Relaxed structures from a DFT study of the etch step (*O)3SiF + H2S(g) → (*O)2SiF(SH) + *OH (H2S breaking the Si-O back bond) on α-cristobalite SiO2(101) with 4.9 single silanols per nm²

They can include metastable forms, forms that only their symmetry keeps from distorting, and reference structures, such as a clean host or a free molecule. Many lattices were held, and may come from another functional. Learned potentials proposed many of the starting structures, and made any amorphous part.

A slab (1 F, 17 H, 63 O, 1 S and 32 Si atoms), relaxed in r2SCAN+rVV10 with the first 40 atoms held:
114
Lattice="12.8567 0 0 -2.0524 12.6918 0 0 0 22.5" pbc="T T F"
H 7.08 2.814 6
H 3.353 5.987 6
H -0.375 9.16 6
H 8.755 12.333 6
H 1.73 0.184 6.474
H 10.859 3.357 6.474
H 7.132 6.53 6.474
H 3.405 9.703 6.474
O 5.86 1.102 7.332
O 2.133 4.275 7.332
O 11.262 7.448 7.332
O 7.535 10.621 7.332
Si 6.589 2.542 7.355
Si 2.862 5.715 7.355
Si -0.866 8.888 7.355
Si 8.264 12.061 7.355
Si 2.254 0.295 7.843
O 9.267 0.518 7.774
Si 11.383 3.467 7.843
O 5.539 3.691 7.774
Si 7.656 6.64 7.843
O 1.812 6.864 7.774
Si 3.929 9.813 7.843
O 10.941 10.037 7.774
O 0 2.816 7.898
O 9.129 5.989 7.898
O 5.402 9.162 7.898
O 1.675 12.335 7.898
Si 5.232 0.017 8.345
O 2.383 1.84 8.29
Si 1.505 3.19 8.345
O 11.512 5.013 8.29
Si 10.634 6.363 8.345
O 7.785 8.186 8.29
Si 6.907 9.536 8.345
O 4.058 11.358 8.29
O 7.806 2.577 8.414
O 4.078 5.75 8.414
O 0.351 8.923 8.414
O 9.481 12.096 8.414
Si 9.109 1.721 8.849
Si 10.779 11.238 8.846
O 10.409 2.678 8.865
Si 5.378 4.892 8.852
O 6.68 5.849 8.866
Si 1.648 8.064 8.851
O 2.953 9.019 8.867
O -0.771 12.19 8.867
O 5.24 0.63 9.844
O 1.551 3.852 9.811
O 10.652 7.006 9.825
O 6.932 10.161 9.834
O 8.948 1.134 10.347
O 5.195 4.306 10.347
O 1.43 7.487 10.343
O 10.556 10.657 10.333
O 0.172 2.12 11.199
Si 4.637 0.397 11.324
Si 0.905 3.563 11.253
O 9.227 5.351 11.27
Si 10.019 6.764 11.288
O 5.493 8.516 11.297
Si 6.32 9.907 11.301
O 1.846 11.65 11.358
O -0.152 4.728 11.607
O 3.618 1.589 11.695
O 9.014 7.97 11.653
O 5.308 11.121 11.662
Si -1.738 10.838 11.838
Si 9.495 1.367 11.856
Si 5.714 4.504 11.869
Si 1.957 7.63 11.866
O 3.436 7.002 12.004
O -0.278 10.159 11.961
O 10.959 0.736 12.084
O 7.179 3.86 12.079
O 9.6 2.932 12.219
O -1.566 12.397 12.228
Si 12.513 1.086 12.342
O 5.839 6.067 12.255
O 2.085 9.182 12.316
O 5.852 0.445 12.402
O 2.072 3.6 12.367
Si 8.714 4.277 12.372
O 11.21 6.759 12.382
Si 4.958 7.412 12.362
O 7.487 9.925 12.412
Si 1.232 10.557 12.379
Si 5.138 12.308 12.732
O 8.455 0.6 12.835
Si 3.385 2.762 12.797
O 4.683 3.731 12.847
Si -0.358 5.859 12.752
O 0.94 6.826 12.833
Si 8.829 9.1 12.808
O 10.097 10.101 12.843
O -0.124 1.772 13.803
O 8.825 4.883 13.869
O 5.164 7.953 13.88
O 1.342 11.234 13.851
H 4.814 8.816 14.121
H 0.77 1.718 14.172
H 9.709 5.053 14.221
O -0.707 5.153 14.174
F 4.954 11.651 14.167
O 3.022 2.165 14.256
H -0.38 4.256 14.315
O 8.71 8.468 14.288
H 7.96 7.892 14.469
H 1.002 10.752 14.608
H 6.367 2.383 14.653
H 3.769 1.918 14.834
H 6.191 0.66 15.529
S 5.875 1.932 15.818

A slab (1 F, 17 H, 63 O, 1 S and 32 Si atoms), relaxed in r2SCAN+rVV10 with the first 40 atoms held:
114
Lattice="12.8567 0 0 -2.0524 12.6918 0 0 0 22.5" pbc="T T F"
H 7.08 2.814 6
H 3.353 5.987 6
H -0.375 9.16 6
H 8.755 12.333 6
H 1.73 0.184 6.474
H 10.859 3.357 6.474
H 7.132 6.53 6.474
H 3.405 9.703 6.474
O 5.86 1.102 7.332
O 2.133 4.275 7.332
O 11.262 7.448 7.332
O 7.535 10.621 7.332
Si 6.589 2.542 7.355
Si 2.862 5.715 7.355
Si -0.866 8.888 7.355
Si 8.264 12.061 7.355
Si 2.254 0.295 7.843
O 9.267 0.518 7.774
Si 11.383 3.467 7.843
O 5.539 3.691 7.774
Si 7.656 6.64 7.843
O 1.812 6.864 7.774
Si 3.929 9.813 7.843
O 10.941 10.037 7.774
O 0 2.816 7.898
O 9.129 5.989 7.898
O 5.402 9.162 7.898
O 1.675 12.335 7.898
Si 5.232 0.017 8.345
O 2.383 1.84 8.29
Si 1.505 3.19 8.345
O 11.512 5.013 8.29
Si 10.634 6.363 8.345
O 7.785 8.186 8.29
Si 6.907 9.536 8.345
O 4.058 11.358 8.29
O 7.806 2.577 8.414
O 4.078 5.75 8.414
O 0.351 8.923 8.414
O 9.481 12.096 8.414
Si 9.108 1.722 8.841
Si 1.642 8.06 8.848
Si 10.774 11.237 8.846
O 10.411 2.675 8.865
Si 5.377 4.893 8.855
O 6.68 5.848 8.865
O 2.952 9.014 8.871
O -0.771 12.184 8.867
O 1.585 3.874 9.799
O 10.701 7.029 9.809
O 5.274 0.58 9.87
O 6.914 10.142 9.853
O 8.943 1.136 10.339
O 1.382 7.446 10.318
O 10.494 10.679 10.332
O 5.201 4.312 10.355
O 0.326 2.05 11.147
Si 0.977 3.527 11.243
O 9.224 5.378 11.179
Si 4.652 0.282 11.331
Si 10.066 6.755 11.261
O 5.549 8.469 11.336
O 1.849 11.539 11.302
Si 6.374 9.865 11.351
O -0.146 4.615 11.627
O 9.083 7.962 11.65
O 3.64 1.488 11.694
Si 9.588 1.427 11.785
Si 1.94 7.546 11.83
O -0.301 10.098 11.816
Si -1.741 10.813 11.817
O 5.427 11.093 11.819
Si 5.741 4.468 11.877
O 3.439 6.953 11.877
O 11.046 0.771 11.995
O 7.23 3.861 12.034
O 9.708 3 12.097
O -1.515 12.358 12.242
Si 12.603 1.066 12.297
O 2.157 3.585 12.346
Si 8.76 4.298 12.294
O 5.82 6.021 12.324
O 2.011 9.083 12.318
Si 1.179 10.467 12.327
O 11.244 6.683 12.363
Si 4.928 7.366 12.357
O 7.555 9.861 12.446
O 5.784 0.252 12.509
Si 3.433 2.687 12.766
O 4.747 3.623 12.837
Si -0.343 5.767 12.751
O 0.981 6.693 12.815
Si 8.9 9.053 12.834
O 8.602 0.701 12.868
O 10.133 10.094 12.869
Si 4.703 11.783 13.08
H 9.091 0.38 13.639
F 3.732 10.567 13.582
O -0.078 1.786 13.751
O 8.914 4.912 13.788
O 1.069 11.119 13.816
O 4.961 7.931 13.878
H 4.453 8.738 14.019
H 0.816 1.75 14.126
H 9.814 5.024 14.127
O 3.012 2.067 14.215
O -0.719 5.073 14.174
H -0.426 4.162 14.297
O 8.824 8.381 14.298
H 8.264 7.608 14.416
H 1.777 10.874 14.417
H 3.489 1.289 14.518
S 5.479 12.173 15.034
H 5.126 10.977 15.526

A slab (1 F, 17 H, 63 O, 1 S and 32 Si atoms), relaxed in r2SCAN+rVV10 with the first 40 atoms held:
114
Lattice="12.8567 0 0 -2.0524 12.6918 0 0 0 22.5" pbc="T T F"
H 7.08 2.814 6
H 3.353 5.987 6
H -0.375 9.16 6
H 8.755 12.333 6
H 1.73 0.184 6.474
H 10.859 3.357 6.474
H 7.132 6.53 6.474
H 3.405 9.703 6.474
O 5.86 1.102 7.332
O 2.133 4.275 7.332
O 11.262 7.448 7.332
O 7.535 10.621 7.332
Si 6.589 2.542 7.355
Si 2.862 5.715 7.355
Si -0.866 8.888 7.355
Si 8.264 12.061 7.355
Si 2.254 0.295 7.843
O 9.267 0.518 7.774
Si 11.383 3.467 7.843
O 5.539 3.691 7.774
Si 7.656 6.64 7.843
O 1.812 6.864 7.774
Si 3.929 9.813 7.843
O 10.941 10.037 7.774
O 0 2.816 7.898
O 9.129 5.989 7.898
O 5.402 9.162 7.898
O 1.675 12.335 7.898
Si 5.232 0.017 8.345
O 2.383 1.84 8.29
Si 1.505 3.19 8.345
O 11.512 5.013 8.29
Si 10.634 6.363 8.345
O 7.785 8.186 8.29
Si 6.907 9.536 8.345
O 4.058 11.358 8.29
O 7.806 2.577 8.414
O 4.078 5.75 8.414
O 0.351 8.923 8.414
O 9.481 12.096 8.414
Si 9.109 1.722 8.847
O 10.409 2.678 8.865
Si 5.378 4.891 8.854
O 6.679 5.848 8.865
Si 1.649 8.066 8.855
O 2.955 9.019 8.866
Si 10.777 11.237 8.852
O -0.773 12.189 8.867
O 5.269 0.635 9.835
O 1.54 3.836 9.821
O 10.67 7.014 9.818
O 6.901 10.166 9.834
O 8.938 1.15 10.348
O 5.191 4.3 10.348
O 10.54 10.668 10.344
O 1.445 7.506 10.359
O 0.126 2.136 11.226
O 9.182 5.359 11.203
Si 4.597 0.386 11.277
Si 0.882 3.569 11.265
Si 9.988 6.763 11.253
O 5.477 8.521 11.309
Si 6.271 9.932 11.299
O 1.757 11.665 11.257
O 3.58 1.598 11.594
O -0.157 4.758 11.604
O 8.979 7.974 11.59
O 5.267 11.148 11.663
Si 9.441 1.394 11.869
Si 5.671 4.505 11.883
Si 1.919 7.687 11.899
Si 11.064 10.846 11.866
O -0.324 10.201 12.009
O 10.899 0.764 12.128
O 7.151 3.906 12.124
O 3.391 7.066 12.113
O 9.561 2.962 12.229
O 5.776 6.073 12.249
O 2.034 9.242 12.331
O -1.648 12.406 12.266
O 5.756 0.417 12.413
Si 12.455 1.108 12.372
O 2.044 3.598 12.391
Si 8.692 4.318 12.352
O 11.144 6.753 12.385
Si 4.932 7.441 12.395
O 7.452 9.96 12.4
Si 1.193 10.624 12.372
Si 3.355 2.717 12.747
Si -0.396 5.885 12.746
Si 5.072 12.327 12.747
O 8.371 0.646 12.822
O 4.632 3.708 12.836
O 0.875 6.881 12.84
Si 8.76 9.078 12.757
O 10.038 10.067 12.846
O -0.17 1.803 13.829
O 8.916 5.013 13.81
O 1.334 11.369 13.805
O 5.077 8.047 13.897
H 0.736 1.757 14.171
O 3.005 1.976 14.155
H 9.82 4.965 14.157
O -0.756 5.163 14.161
H 5.972 8.202 14.229
O 8.418 8.34 14.164
F 4.921 11.691 14.186
H 3.343 1.078 14.273
H -0.392 4.283 14.316
H 8.724 7.432 14.279
H 1.707 10.84 14.545
H 3.559 8.969 15.128
S 2.83 9.626 16.053
H 3.736 10.612 16.127

A slab (1 F, 17 H, 63 O, 1 S and 32 Si atoms), relaxed in r2SCAN+rVV10 with the first 40 atoms held:
114
Lattice="12.8567 0 0 -2.0524 12.6918 0 0 0 22.5" pbc="T T F"
H 7.08 2.814 6
H 3.353 5.987 6
H -0.375 9.16 6
H 8.755 12.333 6
H 1.73 0.184 6.474
H 10.859 3.357 6.474
H 7.132 6.53 6.474
H 3.405 9.703 6.474
O 5.86 1.102 7.332
O 2.133 4.275 7.332
O 11.262 7.448 7.332
O 7.535 10.621 7.332
Si 6.589 2.542 7.355
Si 2.862 5.715 7.355
Si -0.866 8.888 7.355
Si 8.264 12.061 7.355
Si 2.254 0.295 7.843
O 9.267 0.518 7.774
Si 11.383 3.467 7.843
O 5.539 3.691 7.774
Si 7.656 6.64 7.843
O 1.812 6.864 7.774
Si 3.929 9.813 7.843
O 10.941 10.037 7.774
O 0 2.816 7.898
O 9.129 5.989 7.898
O 5.402 9.162 7.898
O 1.675 12.335 7.898
Si 5.232 0.017 8.345
O 2.383 1.84 8.29
Si 1.505 3.19 8.345
O 11.512 5.013 8.29
Si 10.634 6.363 8.345
O 7.785 8.186 8.29
Si 6.907 9.536 8.345
O 4.058 11.358 8.29
O 7.806 2.577 8.414
O 4.078 5.75 8.414
O 0.351 8.923 8.414
O 9.481 12.096 8.414
Si 9.107 1.721 8.843
Si 10.778 11.237 8.849
O 10.408 2.677 8.868
Si 5.377 4.891 8.853
O 6.681 5.846 8.865
Si 1.651 8.066 8.852
O 2.953 9.023 8.866
O -0.774 12.192 8.866
O 5.275 0.648 9.83
O 1.515 3.833 9.825
O 10.671 6.998 9.825
O 6.916 10.176 9.831
O 8.925 1.12 10.332
O 5.181 4.299 10.343
O 10.563 10.654 10.339
O 1.464 7.499 10.352
Si 4.622 0.408 11.281
O 0.135 2.175 11.304
Si 0.896 3.606 11.296
O 9.207 5.384 11.287
Si 10.031 6.777 11.285
O 5.562 8.498 11.314
Si 6.315 9.926 11.306
O 1.778 11.689 11.263
O 3.609 1.613 11.619
O 9.031 7.999 11.613
O -0.126 4.802 11.656
O 5.287 11.122 11.683
Si 9.46 1.355 11.838
Si -1.746 10.849 11.85
Si 5.711 4.488 11.864
Si 1.994 7.687 11.872
O 7.183 3.842 12.039
O 3.464 7.054 12.049
O -0.278 10.194 11.997
O 10.915 0.705 12.073
O 9.591 2.921 12.194
O 5.848 6.049 12.242
O -1.595 12.415 12.22
Si 8.711 4.271 12.348
O 2.115 9.251 12.277
Si 1.243 10.607 12.342
O 5.793 0.42 12.403
Si 12.456 1.082 12.374
O 2.093 3.634 12.382
O 11.201 6.787 12.399
Si 4.998 7.418 12.393
O 7.505 9.99 12.397
O 8.406 0.621 12.828
Si 3.388 2.746 12.76
O 4.685 3.709 12.846
Si -0.324 5.947 12.795
O 0.96 6.924 12.846
Si 8.81 9.112 12.769
Si 5.092 12.309 12.753
O 10.094 10.094 12.855
O 8.953 4.9 13.83
O 1.393 11.321 13.802
O 12.567 1.67 13.888
O 5.098 8.011 13.895
H 0.594 1.889 14.216
O 3.025 2.034 14.177
O 8.463 8.405 14.19
F 4.926 11.709 14.204
H 3.389 1.155 14.335
O -0.503 5.315 14.274
H 5.977 8.177 14.258
H 8.902 7.573 14.399
H 9.057 4.237 14.544
H 11.475 4.972 14.47
H 1.701 10.777 14.531
H 9.018 1.599 15.101
H 10.871 2.181 15.101
S 9.764 2.449 15.827

A slab (1 F, 17 H, 63 O, 1 S and 32 Si atoms), relaxed in r2SCAN+rVV10 with the first 40 atoms held:
114
Lattice="12.8567 0 0 -2.0524 12.6918 0 0 0 22.5" pbc="T T F"
H 7.08 2.814 6
H 3.353 5.987 6
H -0.375 9.16 6
H 8.755 12.333 6
H 1.73 0.184 6.474
H 10.859 3.357 6.474
H 7.132 6.53 6.474
H 3.405 9.703 6.474
O 5.86 1.102 7.332
O 2.133 4.275 7.332
O 11.262 7.448 7.332
O 7.535 10.621 7.332
Si 6.589 2.542 7.355
Si 2.862 5.715 7.355
Si -0.866 8.888 7.355
Si 8.264 12.061 7.355
Si 2.254 0.295 7.843
O 9.267 0.518 7.774
Si 11.383 3.467 7.843
O 5.539 3.691 7.774
Si 7.656 6.64 7.843
O 1.812 6.864 7.774
Si 3.929 9.813 7.843
O 10.941 10.037 7.774
O 0 2.816 7.898
O 9.129 5.989 7.898
O 5.402 9.162 7.898
O 1.675 12.335 7.898
Si 5.232 0.017 8.345
O 2.383 1.84 8.29
Si 1.505 3.19 8.345
O 11.512 5.013 8.29
Si 10.634 6.363 8.345
O 7.785 8.186 8.29
Si 6.907 9.536 8.345
O 4.058 11.358 8.29
O 7.806 2.577 8.414
O 4.078 5.75 8.414
O 0.351 8.923 8.414
O 9.481 12.096 8.414
Si 9.11 1.722 8.848
O 10.409 2.679 8.865
Si 5.379 4.892 8.852
O 6.68 5.849 8.865
Si 1.649 8.064 8.853
O 2.953 9.021 8.867
Si 10.777 11.237 8.85
O -0.773 12.189 8.867
O 5.229 0.63 9.843
O 1.538 3.849 9.813
O 10.674 7.018 9.816
O 6.916 10.17 9.831
O 5.207 4.298 10.346
O 1.447 7.48 10.346
O 10.544 10.659 10.339
O 8.95 1.151 10.352
O 0.151 2.135 11.226
O 9.195 5.366 11.208
Si 4.598 0.425 11.317
Si 0.883 3.579 11.256
Si 9.999 6.771 11.253
O 5.469 8.546 11.302
Si 6.281 9.942 11.295
O 1.761 11.702 11.354
O -0.174 4.754 11.591
O 8.987 7.979 11.592
O 5.29 11.173 11.646
O 3.603 1.646 11.665
Si 9.469 1.399 11.867
Si 5.7 4.537 11.872
Si 1.94 7.659 11.879
Si 11.076 10.837 11.858
O -0.318 10.173 12.001
O 10.927 0.769 12.127
O 7.168 3.912 12.135
O 3.414 7.039 12.081
O 9.583 2.967 12.224
O 5.826 6.107 12.209
O 2.049 9.219 12.288
O -1.623 12.396 12.25
O 5.802 0.461 12.406
Si 12.487 1.101 12.37
O 2.047 3.641 12.372
Si 8.713 4.321 12.353
O 11.157 6.763 12.384
Si 4.944 7.452 12.387
O 7.459 9.962 12.401
Si 1.198 10.588 12.385
Si -0.389 5.882 12.736
Si 5.1 12.343 12.734
O 8.405 0.655 12.834
Si 3.366 2.801 12.786
O 4.659 3.775 12.85
O 0.895 6.862 12.828
Si 8.768 9.083 12.76
O 10.046 10.073 12.846
O -0.127 1.784 13.829
O 8.937 5.005 13.817
O 5.063 8.036 13.89
O 1.338 11.252 13.859
H 0.776 1.732 14.179
O 2.995 2.182 14.234
H 9.844 4.965 14.157
O -0.754 5.165 14.154
H 5.943 8.235 14.232
O 8.444 8.348 14.172
F 4.937 11.7 14.171
H -0.356 4.304 14.331
H 8.72 7.429 14.27
H 1.316 10.673 14.625
H 3.731 1.884 14.804
H 6.328 2.334 14.789
H 6.101 0.557 15.534
S 5.762 1.807 15.887

A slab (1 F, 17 H, 63 O, 1 S and 32 Si atoms), relaxed in r2SCAN+rVV10 with the first 40 atoms held:
114
Lattice="12.8567 0 0 -2.0524 12.6918 0 0 0 22.5" pbc="T T F"
H 7.08 2.814 6
H 3.353 5.987 6
H -0.375 9.16 6
H 8.755 12.333 6
H 1.73 0.184 6.474
H 10.859 3.357 6.474
H 7.132 6.53 6.474
H 3.405 9.703 6.474
O 5.86 1.102 7.332
O 2.133 4.275 7.332
O 11.262 7.448 7.332
O 7.535 10.621 7.332
Si 6.589 2.542 7.355
Si 2.862 5.715 7.355
Si -0.866 8.888 7.355
Si 8.264 12.061 7.355
Si 2.254 0.295 7.843
O 9.267 0.518 7.774
Si 11.383 3.467 7.843
O 5.539 3.691 7.774
Si 7.656 6.64 7.843
O 1.812 6.864 7.774
Si 3.929 9.813 7.843
O 10.941 10.037 7.774
O 0 2.816 7.898
O 9.129 5.989 7.898
O 5.402 9.162 7.898
O 1.675 12.335 7.898
Si 5.232 0.017 8.345
O 2.383 1.84 8.29
Si 1.505 3.19 8.345
O 11.512 5.013 8.29
Si 10.634 6.363 8.345
O 7.785 8.186 8.29
Si 6.907 9.536 8.345
O 4.058 11.358 8.29
O 7.806 2.577 8.414
O 4.078 5.75 8.414
O 0.351 8.923 8.414
O 9.481 12.096 8.414
Si 9.11 1.722 8.848
O 10.409 2.679 8.865
Si 5.379 4.892 8.852
O 6.68 5.849 8.864
Si 1.649 8.064 8.853
O 2.952 9.021 8.867
Si 10.777 11.237 8.851
O -0.772 12.189 8.867
O 5.229 0.63 9.843
O 1.535 3.848 9.813
O 10.675 7.021 9.815
O 6.915 10.17 9.831
O 5.206 4.297 10.346
O 1.447 7.479 10.345
O 10.546 10.66 10.34
O 8.948 1.153 10.352
O 0.146 2.139 11.229
O 9.197 5.368 11.204
Si 4.595 0.426 11.315
Si 0.881 3.582 11.257
Si 9.999 6.775 11.251
O 5.466 8.548 11.303
Si 6.28 9.944 11.295
O 1.755 11.705 11.353
O -0.175 4.759 11.594
O 8.985 7.982 11.588
O 5.291 11.177 11.643
O 3.601 1.648 11.662
Si 9.466 1.402 11.867
Si 5.7 4.536 11.871
Si 1.94 7.661 11.878
Si 11.075 10.838 11.86
O -0.318 10.178 12.007
O 10.923 0.769 12.128
O 7.17 3.914 12.13
O 3.413 7.04 12.081
O 9.584 2.97 12.224
O 5.825 6.107 12.207
Si 8.714 4.325 12.35
O 2.051 9.221 12.283
O -1.627 12.399 12.251
O 5.797 0.461 12.407
Si 12.483 1.104 12.372
O 2.047 3.644 12.371
O 11.156 6.77 12.383
Si 4.944 7.452 12.387
O 7.457 9.965 12.401
Si 1.199 10.59 12.386
Si -0.391 5.889 12.737
Si 5.098 12.345 12.732
O 8.4 0.661 12.834
Si 3.365 2.801 12.785
O 4.66 3.774 12.849
O 0.894 6.866 12.829
Si 8.766 9.084 12.758
O 10.044 10.073 12.846
O -0.132 1.783 13.832
O 8.938 5.014 13.812
O 5.065 8.033 13.891
O 1.347 11.249 13.863
H 0.77 1.73 14.183
O 2.99 2.179 14.231
H 9.844 4.968 14.155
O -0.76 5.175 14.156
H 5.947 8.224 14.233
O 8.44 8.345 14.168
F 4.934 11.698 14.167
H -0.352 4.322 14.344
H 8.718 7.425 14.264
H 1.358 10.662 14.622
H 3.723 1.878 14.803
H 6.339 2.268 14.848
H 6.04 0.491 15.565
S 5.724 1.746 15.922

A slab (1 F, 17 H, 63 O, 1 S and 32 Si atoms), relaxed in r2SCAN+rVV10 with the first 40 atoms held:
114
Lattice="12.8567 0 0 -2.0524 12.6918 0 0 0 22.5" pbc="T T F"
H 7.08 2.814 6
H 3.353 5.987 6
H -0.375 9.16 6
H 8.755 12.333 6
H 1.73 0.184 6.474
H 10.859 3.357 6.474
H 7.132 6.53 6.474
H 3.405 9.703 6.474
O 5.86 1.102 7.332
O 2.133 4.275 7.332
O 11.262 7.448 7.332
O 7.535 10.621 7.332
Si 6.589 2.542 7.355
Si 2.862 5.715 7.355
Si -0.866 8.888 7.355
Si 8.264 12.061 7.355
Si 2.254 0.295 7.843
O 9.267 0.518 7.774
Si 11.383 3.467 7.843
O 5.539 3.691 7.774
Si 7.656 6.64 7.843
O 1.812 6.864 7.774
Si 3.929 9.813 7.843
O 10.941 10.037 7.774
O 0 2.816 7.898
O 9.129 5.989 7.898
O 5.402 9.162 7.898
O 1.675 12.335 7.898
Si 5.232 0.017 8.345
O 2.383 1.84 8.29
Si 1.505 3.19 8.345
O 11.512 5.013 8.29
Si 10.634 6.363 8.345
O 7.785 8.186 8.29
Si 6.907 9.536 8.345
O 4.058 11.358 8.29
O 7.806 2.577 8.414
O 4.078 5.75 8.414
O 0.351 8.923 8.414
O 9.481 12.096 8.414
Si 9.105 1.719 8.851
O 10.407 2.672 8.867
Si 5.378 4.892 8.855
O 6.679 5.847 8.863
Si 1.651 8.067 8.858
O 2.955 9.021 8.863
Si 10.78 11.238 8.854
O -0.772 12.192 8.864
O 5.29 0.631 9.841
O 1.515 3.847 9.815
O 10.646 7.022 9.816
O 6.953 10.16 9.825
O 8.898 1.124 10.35
O 5.182 4.306 10.347
O 1.45 7.524 10.366
O 10.576 10.677 10.353
H 5.281 11.899 10.943
O -0.007 2.233 11.223
Si 0.807 3.634 11.245
O 9.06 5.48 11.226
Si 9.931 6.846 11.248
Si 6.223 9.926 11.245
Si 4.556 0.473 11.27
O 5.476 8.492 11.283
O 1.774 11.726 11.309
O 5.108 11.092 11.445
O 3.474 1.66 11.48
O -0.194 4.863 11.548
O 8.967 8.101 11.556
Si 9.371 1.466 11.871
Si 5.622 4.508 11.896
Si 1.896 7.737 11.914
Si 11.033 10.933 11.888
O 9.538 3.053 12.1
O -0.35 10.332 12.139
O 10.808 0.815 12.184
O 7.104 3.914 12.153
O 3.363 7.119 12.161
O -1.713 12.509 12.225
Si 8.639 4.377 12.342
O 5.72 6.068 12.284
O 2.002 9.298 12.317
O 5.663 0.667 12.429
Si 12.366 1.191 12.377
O 1.96 3.641 12.382
O 11.081 6.815 12.388
Si 4.917 7.463 12.415
O 7.357 10.025 12.395
Si 1.195 10.692 12.424
Si 3.266 2.733 12.688
Si -0.446 5.953 12.724
Si 8.697 9.183 12.737
O 4.557 3.701 12.81
O 0.821 6.952 12.838
O 9.963 10.187 12.847
O 8.273 0.811 12.855
Si 6.828 0.636 13.537
O -0.228 1.877 13.831
O 8.901 4.995 13.823
O 5.115 8.127 13.88
H 4.856 10.753 13.865
O 1.352 11.395 13.885
H 0.687 1.829 14.15
O 2.902 1.947 14.068
H 9.817 4.963 14.137
O -0.807 5.193 14.119
O 8.353 8.426 14.135
H 3.21 1.038 14.18
H 6.022 8.203 14.21
H -0.414 4.327 14.279
H 8.787 7.587 14.325
H 2.228 11.338 14.306
F 6.587 1.859 14.509
S 4.61 11.659 14.826

A slab (1 F, 17 H, 63 O, 1 S and 32 Si atoms), relaxed in r2SCAN+rVV10 with the first 40 atoms held:
114
Lattice="12.8567 0 0 -2.0524 12.6918 0 0 0 22.5" pbc="T T F"
H 7.08 2.814 6
H 3.353 5.987 6
H -0.375 9.16 6
H 8.755 12.333 6
H 1.73 0.184 6.474
H 10.859 3.357 6.474
H 7.132 6.53 6.474
H 3.405 9.703 6.474
O 5.86 1.102 7.332
O 2.133 4.275 7.332
O 11.262 7.448 7.332
O 7.535 10.621 7.332
Si 6.589 2.542 7.355
Si 2.862 5.715 7.355
Si -0.866 8.888 7.355
Si 8.264 12.061 7.355
Si 2.254 0.295 7.843
O 9.267 0.518 7.774
Si 11.383 3.467 7.843
O 5.539 3.691 7.774
Si 7.656 6.64 7.843
O 1.812 6.864 7.774
Si 3.929 9.813 7.843
O 10.941 10.037 7.774
O 0 2.816 7.898
O 9.129 5.989 7.898
O 5.402 9.162 7.898
O 1.675 12.335 7.898
Si 5.232 0.017 8.345
O 2.383 1.84 8.29
Si 1.505 3.19 8.345
O 11.512 5.013 8.29
Si 10.634 6.363 8.345
O 7.785 8.186 8.29
Si 6.907 9.536 8.345
O 4.058 11.358 8.29
O 7.806 2.577 8.414
O 4.078 5.75 8.414
O 0.351 8.923 8.414
O 9.481 12.096 8.414
Si 9.105 1.72 8.85
O 10.407 2.672 8.867
Si 5.378 4.891 8.853
O 6.678 5.848 8.863
Si 1.65 8.066 8.857
O 2.954 9.022 8.864
Si 10.78 11.238 8.854
O -0.771 12.192 8.864
O 5.296 0.637 9.839
O 1.519 3.853 9.813
O 10.648 7.029 9.813
O 6.934 10.152 9.83
O 8.901 1.124 10.347
O 5.19 4.287 10.339
O 1.452 7.513 10.362
O 10.579 10.682 10.355
H 5.309 11.929 10.861
O -0.001 2.245 11.222
Si 0.812 3.647 11.243
O 9.042 5.511 11.224
Si 9.928 6.866 11.244
Si 4.562 0.489 11.268
Si 6.226 9.97 11.273
O 1.783 11.741 11.311
O 5.451 8.556 11.364
O 3.481 1.678 11.476
O -0.19 4.875 11.543
O 8.978 8.131 11.55
O 5.154 11.183 11.454
Si 9.383 1.492 11.86
Si 5.631 4.518 11.884
Si 1.901 7.733 11.908
Si 11.043 10.945 11.887
O 9.555 3.083 12.055
O -0.339 10.346 12.132
O 10.815 0.835 12.185
O 7.109 3.921 12.162
O 5.731 6.086 12.225
O 3.361 7.105 12.164
O -1.706 12.522 12.219
Si 8.645 4.393 12.332
O 2.011 9.299 12.288
O 5.665 0.697 12.43
Si 12.374 1.204 12.375
O 1.965 3.656 12.38
O 11.077 6.823 12.385
Si 4.911 7.462 12.442
O 7.384 10.066 12.396
Si 1.208 10.691 12.415
Si 3.275 2.752 12.684
Si -0.448 5.964 12.718
Si 8.71 9.206 12.739
O 4.564 3.722 12.808
O 0.817 6.965 12.837
O 8.284 0.878 12.864
O 9.983 10.201 12.857
Si 6.846 0.592 13.513
O -0.216 1.887 13.83
O 8.92 4.99 13.819
O 5.088 8.013 13.95
O 1.384 11.371 13.886
H 0.702 1.843 14.142
O 2.911 1.966 14.065
H 9.842 4.973 14.117
O -0.811 5.2 14.111
O 8.367 8.443 14.133
H 3.243 1.067 14.186
H 5.983 8.225 14.245
H -0.416 4.333 14.268
H 8.781 7.59 14.306
H 2.272 11.277 14.273
S 4.697 11.435 14.548
F 6.582 1.717 14.596
H 4.681 12.041 15.747
